Relaxed structures from a DFT study of randomly placed Al vacancies in CuAl2 (I4/mcm); 11.9 per 100 lattice sites, or 18% of the Al sites

They can include metastable forms, forms that only their symmetry keeps from distorting, and reference structures, such as a clean host or a free molecule. Many lattices were held, and may come from another functional. Learned potentials proposed many of the starting structures, and made any amorphous part.

A periodic cell (115 Al and 70 Cu atoms), relaxed in PBEsol with the lattice free:
185
Lattice="-13.2422 -5.2037 5.1848 -6.1931 9.5164 -5.2041 -3.4112 -6.9563 -12.1761" pbc="T T T"
Cu -9.605 1.485 -16.235
Al -11.503 0.103 -14.947
Al -8.063 0.263 -14.639
Cu -13.716 1.147 -14.091
Cu -9.827 1.72 -13.739
Cu -9.906 -1.207 -13.439
Al -14.05 -3.11 -12.679
Al -7.674 2.393 -12.694
Al -11.89 2.349 -12.56
Al -12.355 -0.427 -12.512
Al -15.126 -0.247 -12.523
Al -20.726 -2.801 -12.356
Al -7.263 -1.143 -12.364
Al -8.36 -3.962 -12.217
Al -5.136 -2.885 -12.235
Al -17.669 -0.951 -12.101
Al -11.353 -3.103 -11.88
Al -10.435 -5.999 -11.695
Al -9.916 0.514 -11.512
Cu -9.784 3.003 -11.347
Cu -6.376 -4.83 -11.165
Cu -19.99 -0.795 -11.174
Cu -16.078 -2.624 -11.139
Cu -9.376 -1.988 -11.059
Cu -6.078 0.95 -11.132
Cu -19.2 -4.641 -10.929
Cu -13.741 -1.399 -10.887
Cu -12.492 -5.086 -10.721
Al -5.434 -6.802 -10.11
Al -8.301 -6.198 -10.109
Al -13.914 1.023 -10.115
Al -21.912 -1.739 -10
Al -7.934 2.14 -10.001
Al -8.297 5.101 -10.04
Al -18.532 -2.386 -9.93
Al -4.497 -4.135 -9.841
Al -14.165 -3.499 -9.767
Al -5.406 -1.292 -9.823
Al -11.481 -1.023 -9.804
Al -16.006 -0.566 -9.787
Al -7.944 -0.433 -9.815
Al -11.7 2.388 -9.773
Al -16.824 -4.589 -9.67
Al -7.484 -3.107 -9.713
Al -14.291 -6.368 -9.467
Al -10.459 -4.14 -9.483
Al -18.832 -6.663 -9.386
Cu -16.072 1.724 -8.695
Cu -9.613 3.253 -8.743
Cu -6.645 -5.149 -8.555
Cu -3.448 -2.282 -8.552
Cu -6.09 0.891 -8.602
Cu -9.487 -1.949 -8.543
Cu -13.627 -1.369 -8.511
Cu -19.891 -0.65 -8.468
Cu -13.346 -10.148 -8.428
Cu -10.108 -7.799 -8.424
Cu -19.099 -4.365 -8.407
Cu -16.183 -2.547 -8.422
Cu -16.443 -6.691 -8.242
Cu -12.707 -4.765 -8.242
Al -9.773 0.695 -8.069
Al -7.435 7.316 -8.089
Al -12.488 -7.824 -7.815
Al -12.461 0.661 -7.76
Al -2.95 -4.668 -7.61
Al -15.178 -8.72 -7.465
Al -17.986 0.84 -7.495
Al -14.142 2.775 -7.499
Al -9.026 5.176 -7.372
Al -8.612 -3.975 -7.28
Al -5.622 -3.23 -7.345
Al -11.584 -2.572 -7.254
Al -7.309 -1.17 -7.298
Al -7.599 2.739 -7.335
Al -8.312 -6.731 -7.205
Al -18.295 -2.112 -7.227
Al -4.261 -0.378 -7.178
Al -10.783 -5.641 -7.054
Al -15.398 -0.378 -7.118
Al -4.961 2.706 -7.074
Al -16.988 -4.641 -6.958
Al -14.325 -3.201 -6.991
Al -11.378 3.178 -7.03
Al -14.286 -6.125 -6.777
Cu -13.116 4.785 -6.367
Cu -6.498 4.891 -6.354
Cu -3.515 -2.628 -6.17
Cu -6.208 0.803 -6.154
Cu -9.461 -1.948 -6.08
Cu -13.186 -0.982 -6.101
Cu -16.147 1.86 -6.146
Cu -10.218 -7.954 -5.962
Cu -6.782 -5.226 -6.026
Cu -19.435 -0.284 -5.976
Cu -9.473 1.949 -5.902
Cu -12.741 -4.449 -5.757
Cu -16.311 -2.442 -5.798
Cu -16.413 -6.794 -5.729
Al -10.936 -0.033 -5.525
Al -7.723 7.076 -5.437
Al -13.899 1.236 -5.264
Al -11.026 5.641 -5.347
Al -15.202 4.05 -5.178
Al -2.282 -0.705 -5.108
Al -18.556 2.093 -5.133
Al -5.541 -1.412 -5.048
Al -8.608 4.222 -4.956
Al -12.297 -8.761 -4.879
Al -4.786 -4.419 -4.873
Al -8.247 -0.05 -4.946
Al -3.911 1.463 -4.877
Al -7.67 -2.999 -4.809
Al -16.892 -0.098 -4.842
Al -14.984 -8.566 -4.729
Al -8.951 -5.731 -4.704
Al -11.724 -6.294 -4.607
Al -10.69 -3.616 -4.644
Al -6.204 3.028 -4.575
Al -18.599 -2.178 -4.538
Al -16.82 -4.44 -4.307
Al -13.944 -2.491 -4.333
Al -10.955 2.942 -4.224
Al -14.459 -5.962 -4.034
Cu -12.91 4.55 -3.924
Cu -3.534 -2.547 -3.807
Cu -6.557 5.425 -3.845
Cu -12.582 -0.301 -3.745
Cu -6.203 0.708 -3.712
Cu -15.791 1.945 -3.672
Cu -6.822 -4.972 -3.572
Cu -19.303 0.105 -3.591
Cu -8.502 2.069 -3.553
Cu -9.691 -1.602 -3.547
Cu -16.274 -2.074 -3.415
Cu -12.721 -4.346 -3.249
Al -4.18 -0.369 -2.93
Al -13.176 2.202 -2.845
Al -14.756 -0.25 -2.663
Al -10.528 0.624 -2.651
Al -10.825 5.698 -2.726
Al -5.843 -2.847 -2.594
Al -1.768 1.198 -2.635
Al -17.929 2.78 -2.59
Al -4.685 4.371 -2.572
Al -8.932 -3.714 -2.352
Al -15.241 4.185 -2.434
Al -11.873 -2.203 -2.25
Cu -4.24 1.974 -2.292
Al -8.453 4.326 -2.288
Al -10.834 -5.708 -2.207
Al -15.138 -3.998 -2.212
Al -7.923 -0.384 -2.133
Al -17.322 0.062 -2.077
Al -14.452 -7.805 -1.955
Al -6.658 2.164 -1.841
Cu -12.832 4.478 -1.479
Cu -3.645 -2.138 -1.424
Cu -13.402 -5.611 -1.293
Cu -12.779 0.185 -1.255
Cu -16.008 2.119 -1.202
Cu -9.013 2.04 -1.109
Cu -15.976 -1.927 -1.016
Cu -9.744 -1.661 -0.902
Cu -5.747 -0.833 -0.943
Al -3.012 0.199 -0.529
Al -7.543 -2.596 -0.164
Al -13.629 2.41 -0.215
Al -11.563 -4.264 -0.131
Al -10.791 0.817 0.02
Al -14.082 -3.136 0.111
Al -15.125 0.065 0.062
Al -18.035 1.444 0.073
Al -11.778 -1.699 0.531
Cu -3.811 -1.73 0.931
Cu -13.354 -5.421 1.246
Cu -9.811 -3.244 1.257
Cu -12.923 0.335 1.285
Cu -6.232 -1.245 1.437
Cu -15.895 -1.852 1.503
Al -8.89 -0.798 1.514
Al -7.593 -2.955 2.642
Al -13.619 -1.706 2.593
Al -12.015 -3.844 2.673
Cu -13.551 -5.607 3.906

A periodic cell (115 Al and 70 Cu atoms), relaxed in PBEsol with the lattice free:
185
Lattice="-2.6324 -2.9435 -12.0113 -2.7107 -15.4532 2.6049 -12.9527 2.927 2.3557" pbc="T T T"
Cu -5.646 -5.979 -10.646
Cu -2.568 -3.083 -10.646
Cu -8.569 -2.97 -10.4
Al -11.594 -1.265 -9.683
Al -4.796 -7.998 -9.6
Al -7.756 -7.033 -9.587
Al -3.594 -5.116 -9.504
Al -14.626 -2.235 -9.468
Al -4.618 -2.039 -9.467
Al -6.636 -13.551 -9.303
Al -8.544 -11.511 -9.308
Al -5.351 -10.582 -9.269
Al -6.589 -3.93 -9.251
Al -5.921 -16.433 -9.23
Al -11.373 -10.192 -9.146
Al -10.496 -3.889 -9.099
Cu -9.441 -0.891 -8.608
Cu -7.325 -9.54 -8.394
Cu -10.066 -6.259 -8.361
Cu -15.664 -6.216 -8.297
Cu -12.744 -3.274 -8.262
Cu -2.632 -3.023 -8.258
Cu -4.461 -12.717 -8.192
Cu -10.621 -12.509 -8.197
Cu -13.583 -9.392 -8.183
Cu -5.763 -6.139 -8.242
Cu -7.977 -15.374 -8.07
Cu -8.501 -2.984 -7.77
Al -8.857 -8.064 -7.351
Al -15.738 -8.486 -7.256
Al -11.56 -8.116 -7.339
Al -8.008 -5.353 -7.268
Cu -16.954 -11.917 -7.211
Al -4.59 -4.081 -7.186
Cu -12.786 -14.06 -7.087
Al -12.704 -11.53 -7.145
Al -3.627 -6.821 -7.12
Al -14.8 -4.252 -7.11
Al -13.543 -1.161 -7.054
Al -7.427 -0.859 -7.083
Al -6.451 -11.551 -7.024
Al -5.607 -8.53 -6.992
Al -11.92 -5.278 -7.032
Al -10.819 -2.145 -6.981
Al -10.345 -15.036 -6.9
Al -16.097 -14.704 -6.929
Al -5.763 -14.628 -6.937
Al -8.501 -13.154 -6.938
Al -9.851 -10.478 -6.88
Cu -13.76 -6.984 -6.813
Al -6.766 -3.259 -5.993
Cu -7.602 -9.666 -5.904
Cu -9.932 -6.366 -5.87
Cu -16.049 -6.261 -5.883
Cu -5.879 -5.764 -5.853
Cu -10.743 -12.536 -5.779
Cu -3.273 -8.978 -5.832
Cu -12.84 -3.29 -5.844
Cu -2.848 -3.045 -5.78
Cu -8.141 -15.344 -5.698
Al -14.615 -12.775 -5.655
Cu -4.699 -12.646 -5.695
Al -14.276 -10.063 -5.718
Cu -14.293 -15.165 -5.066
Al -7.45 -7.395 -5.017
Al -9.008 -2.237 -4.873
Al -12.285 -7.355 -4.793
Al -11.707 -10.477 -4.676
Al -5.207 -10.404 -4.739
Al -14.731 -2.093 -4.666
Al -12.069 -14.198 -4.607
Al -6.858 -13.501 -4.596
Al -8.732 -11.584 -4.615
Al -9.732 -8.663 -4.65
Al -14.008 -5.304 -4.636
Al -10.911 -4.273 -4.604
Al -4.939 -1.908 -4.554
Al -11.897 -1.353 -4.579
Al -1.79 -1.052 -4.623
Al -4.371 -14.839 -4.481
Al -16.873 -13.754 -4.457
Al -4.812 -7.653 -4.46
Al -3.889 -4.992 -4.537
Al -8.283 -4.948 -4.501
Al -13.724 0.704 -4.527
Al -6.468 -16.501 -4.352
Al -15.856 -8.318 -4.388
Cu -16.002 -11.312 -4.282
Cu -9.918 -0.334 -3.6
Cu -7.347 -9.466 -3.487
Cu -13.534 -9.227 -3.536
Cu -10.156 -6.396 -3.475
Cu -6.979 -3.174 -3.5
Cu -3.128 -9.207 -3.4
Cu -6.111 -5.819 -3.377
Cu -12.916 -3.312 -3.422
Cu -2.924 -3.011 -3.394
Cu -4.955 -12.479 -3.285
Cu -8.337 -15.139 -3.246
Cu -10.93 -12.364 -3.229
Al -13.403 -11.639 -2.734
Al -13.843 -14.28 -2.592
Al -7.789 -0.922 -2.544
Al -9.519 -10.266 -2.438
Al -11.435 -8.242 -2.397
Al -8.022 -7.19 -2.383
Al -10.701 -14.802 -2.283
Al -7.169 -11.753 -2.336
Al -14.153 -7.196 -2.325
Al -12.106 -5.405 -2.264
Al -10.777 -2.48 -2.26
Al -11.893 0.696 -2.338
Al -2.012 -5.133 -2.239
Al -15.031 -4.122 -2.221
Al -5.012 -3.934 -2.158
Al -0.853 -2.173 -2.205
Al -13.812 -1.174 -2.216
Al -3.828 -0.944 -2.2
Al -6.244 -14.513 -2.054
Al -3.758 -7.151 -2.091
Al -5.023 -10.037 -1.982
Al -15.471 -9.873 -1.983
Al -3.253 -13.567 -1.872
Al -8.757 -4.391 -1.889
Cu -9.233 -12.947 -1.469
Cu -15.255 -12.675 -1.115
Cu -13.026 -9.668 -1.138
Cu -12.947 -3.297 -1.057
Cu -6.858 -2.54 -1.109
Cu -9.98 -0.4 -1.117
Cu -2.683 -9.374 -1.027
Cu -7.373 -9.168 -1.045
Cu -5.902 -6.644 -1.03
Cu -10.117 -6.46 -1.015
Cu -2.949 -3.079 -1.015
Cu -5.795 0.082 -0.988
Cu -5.247 -12.468 -0.865
Cu -8.477 -15.236 -0.847
Al -11.197 -11.496 -0.749
Al -10.117 -8.882 -0.169
Al -8.624 -11.103 0.014
Al -13.808 -5.429 -0.02
Al -1.982 -7.175 0.095
Al -3.878 -5.203 0.062
Al -6.643 -4.581 0.088
Al -0.931 -4.094 0.13
Al -9.081 -2.41 0.076
Al -11.993 -1.262 0.119
Al -1.983 -0.995 0.145
Al -7.954 0.332 0.082
Al -10.829 1.647 0.141
Al -3.162 -11.576 0.25
Al -11.011 -4.394 0.213
Al -4.865 -1.917 0.222
Al -11.83 -13.85 0.295
Al -7.228 -13.511 0.334
Al -13.526 -11.701 0.333
Al -8.013 -6.892 0.337
Al -4.512 -14.638 0.375
Al -14.454 -8.38 0.358
Al -4.457 -8.285 0.367
Al -5.948 -10.469 0.557
Cu -9.597 -13.068 1.106
Cu -12.261 -9.609 1.225
Cu -2.169 -9.543 1.333
Al -11.059 -6.915 1.28
Cu -12.95 -3.207 1.32
Cu -7.982 -9.213 1.39
Cu -5.658 -6.382 1.445
Cu -6.943 -2.56 1.383
Cu -9.975 -0.422 1.365
Cu -15.438 -12.707 1.506
Cu -5.291 -12.568 1.571
Al -8.752 -4.561 1.94
Cu -12.749 -5.471 2.269
Al -10.07 -9.9 2.419
Al -7.571 -11.692 2.464
Al -11.513 -12.119 2.577
Al -10.873 -2.536 2.569
Al -14.313 -10.648 2.728
Al -13.078 -7.862 2.903
Al -6.636 -14.422 3.047
Cu -9.347 -13.169 3.542
Cu -12.132 -9.975 3.806
Cu -15.494 -12.687 3.925

A periodic cell (115 Al and 70 Cu atoms), relaxed in PBEsol with the lattice free:
185
Lattice="10.5632 -6.0663 -0.1063 -2.716 -9.0333 12.003 -2.5829 -9.1799 -12.0781" pbc="T T T"
Cu 4.455 -12.59 -11.041
Cu 7.726 -15.179 -10.897
Al 5.578 -14.591 -9.785
Al 2.36 -11.98 -9.697
Al -0.78 -10.022 -9.562
Cu 7.688 -15.197 -8.478
Cu 4.483 -12.768 -8.499
Cu 0.204 -12.128 -8.433
Cu 3.731 -15.538 -8.202
Al 3.761 -10.403 -8.015
Al 2.215 -13.266 -7.272
Al 0.897 -9.975 -7.284
Al -0.671 -14.195 -7.221
Al -1.916 -11.254 -7.233
Al 6.263 -11.668 -7.011
Al 5.734 -14.451 -6.915
Al 4.715 -17.124 -6.347
Cu 2.898 -8.97 -6.233
Cu 7.854 -15.312 -6.132
Cu 4.222 -12.447 -6.069
Cu 0.251 -12.15 -6.05
Cu -0.036 -6.124 -6.022
Cu 3.504 -14.878 -5.776
Al 4.78 -10.2 -5.189
Al 8.4 -13.113 -5.082
Al 5.872 -20.125 -5.021
Al 6.885 -17.316 -4.869
Al -1.763 -13.118 -4.877
Al 2.283 -11.198 -4.905
Al 3.647 -6.8 -4.884
Al 2.352 -16.944 -4.838
Al -0.589 -16.116 -4.843
Al 1.298 -14.169 -4.816
Al -0.76 -10.151 -4.837
Al 0.967 -8.137 -4.848
Al -0.95 -4.1 -4.823
Cu 5.703 -7.983 -4.426
Cu 6.531 -11.598 -4.286
Cu 4.634 -18.067 -3.9
Al 4.517 -13.293 -3.853
Cu 7.726 -15.244 -3.777
Cu 7.595 -9.303 -3.689
Cu 3.163 -8.984 -3.709
Cu -2.595 -15.16 -3.628
Cu 0.277 -12.097 -3.64
Cu -0.015 -6.121 -3.634
Cu 3.114 -15.235 -3.267
Al 3.927 -20.277 -2.733
Al 5.491 -15.96 -2.702
Al 6.772 -19.14 -2.607
Al -0.425 -14.295 -2.637
Al 8.547 -11.257 -2.553
Al -4.649 -16.051 -2.499
Al 6.755 -13.253 -2.47
Al -1.807 -11.196 -2.458
Al 1.192 -10.032 -2.467
Al 5.331 -9.798 -2.493
Al -0.837 -8.201 -2.496
Al 9.495 -8.133 -2.513
Al 2.014 -7.003 -2.461
Al 2.284 -12.918 -2.448
Cu 4.48 -7.113 -2.361
Al 0.777 -3.988 -2.418
Al 3.757 -4.737 -2.258
Al 2.452 -17.462 -2.221
Al -1.301 -17.015 -2.114
Cu 4.703 -18.253 -1.432
Cu 7.692 -15.25 -1.4
Cu 4.59 -12.117 -1.433
Cu 1.65 -15.267 -1.287
Cu -2.602 -14.981 -1.253
Cu 7.588 -9.281 -1.315
Cu 0.687 -18.95 -1.166
Cu 0.198 -12.146 -1.198
Cu 3.195 -8.976 -1.225
Cu 0.023 -6.06 -1.208
Cu 2.616 -2.825 -1.144
Al 6.341 -5.206 -0.833
Al 5.938 -7.741 -0.487
Al 6.572 -17.147 -0.307
Al 6.873 -11.465 -0.251
Al 5.804 -20.298 -0.177
Al 2.86 -19.406 -0.152
Al 3.932 -22.225 -0.137
Al -3.548 -17.045 -0.069
Al 3.769 -16.251 -0.127
Al 5.663 -14.29 -0.143
Al -1.849 -7.263 -0.079
Al 8.445 -7.097 -0.111
Al -0.3 -14.614 0.008
Al 2.984 -13.61 -0.036
Al -2.036 -12.747 -0.022
Al 2.22 -11 -0.001
Al -0.781 -10.092 -0.041
Al 0.996 -8.064 -0.05
Al -1.036 -3.992 0.046
Al -1.583 -18.886 0.149
Al 3.666 -6.679 0.144
Al 1.829 -4.849 0.059
Al 0.687 -1.925 0.102
Al 0.679 -17.061 0.277
Al 4.861 -10.016 0.391
Cu 7.699 -15.269 1.023
Cu 4.755 -18.391 1.056
Cu -2.598 -14.994 1.132
Cu 4.689 -12.265 1.098
Cu 7.272 -9.163 1.063
Cu 0.227 -12.203 1.208
Cu 2.943 -8.869 1.22
Cu -0.102 -6.01 1.23
Cu 2.755 -2.837 1.24
Cu 1.771 -15.191 1.362
Cu 0.89 -19.129 1.465
Cu 5.766 -5.704 1.494
Al 7.017 -12.965 2.052
Al 3.696 -20.503 2.234
Al 2.812 -17.485 2.173
Al 5.81 -16.551 2.226
Al -1.649 -17.082 2.3
Al 5.185 -8.042 2.335
Al -4.64 -16.097 2.387
Al -3.735 -13.101 2.369
Al -1.859 -11.135 2.417
Al 8.6 -10.807 2.442
Al 1.07 -10.011 2.404
Al -0.879 -8.167 2.414
Al 9.41 -8.078 2.401
Al 3.562 -5.075 2.43
Al 4.616 -14.187 2.505
Al 2.294 -12.835 2.546
Al 1.863 -7.048 2.465
Al 0.775 -3.922 2.496
Al -0.333 -14.35 2.675
Cu 0.694 -16.896 3.05
Al 4.513 -11.126 3.289
Cu 7.553 -15.167 3.429
Cu -2.634 -15.083 3.511
Cu 7.337 -8.826 3.456
Cu 4.58 -18.49 3.576
Cu 2.679 -15.165 3.601
Cu 0.181 -12.002 3.629
Cu 3.044 -8.967 3.628
Cu -0.083 -6.003 3.642
Cu 6.18 -13.268 4.363
Cu 6.76 -17.497 4.5
Al 6.025 -20.291 4.601
Al 5.118 -15.587 4.685
Al 6.959 -10.942 4.656
Cu 5.227 -9.079 4.741
Al -0.767 -15.974 4.834
Al -1.838 -13.015 4.776
Al -0.957 -9.954 4.797
Cu 9.316 -9.877 4.846
Al -1.95 -7.123 4.788
Al 3.944 -6.834 4.788
Al 2.455 -17.213 4.923
Al 2.192 -10.979 4.883
Al 0.961 -8.043 4.867
Al 1.156 -13.881 5.1
Al 4.101 -12.868 5.532
Cu 7.392 -15.209 5.829
Al 4.653 -18.282 5.969
Cu 3.117 -15.075 6.046
Cu 0.101 -11.849 6.036
Cu -0.096 -5.959 6.03
Cu 3.062 -8.901 6.127
Al 5.605 -10.345 6.84
Al 6.637 -13.022 6.887
Al -2.037 -11.032 7.148
Al -0.852 -13.909 7.19
Al 0.948 -9.774 7.229
Al -1.029 -7.975 7.211
Al 5.384 -15.984 7.363
Al 2.139 -12.418 7.423
Cu 4.545 -12.23 8.007
Cu 7.564 -15.071 8.241
Al 3.326 -14.578 8.446
Cu -0.033 -11.902 8.44
Al 3.446 -10.015 8.434
Al 5.714 -13.971 9.431
Al -1.014 -9.823 9.594
Cu 1.352 -10.307 9.659
Cu 4.49 -12.018 10.504
Cu 7.601 -15.002 10.716
Al 2.213 -12.032 11.645
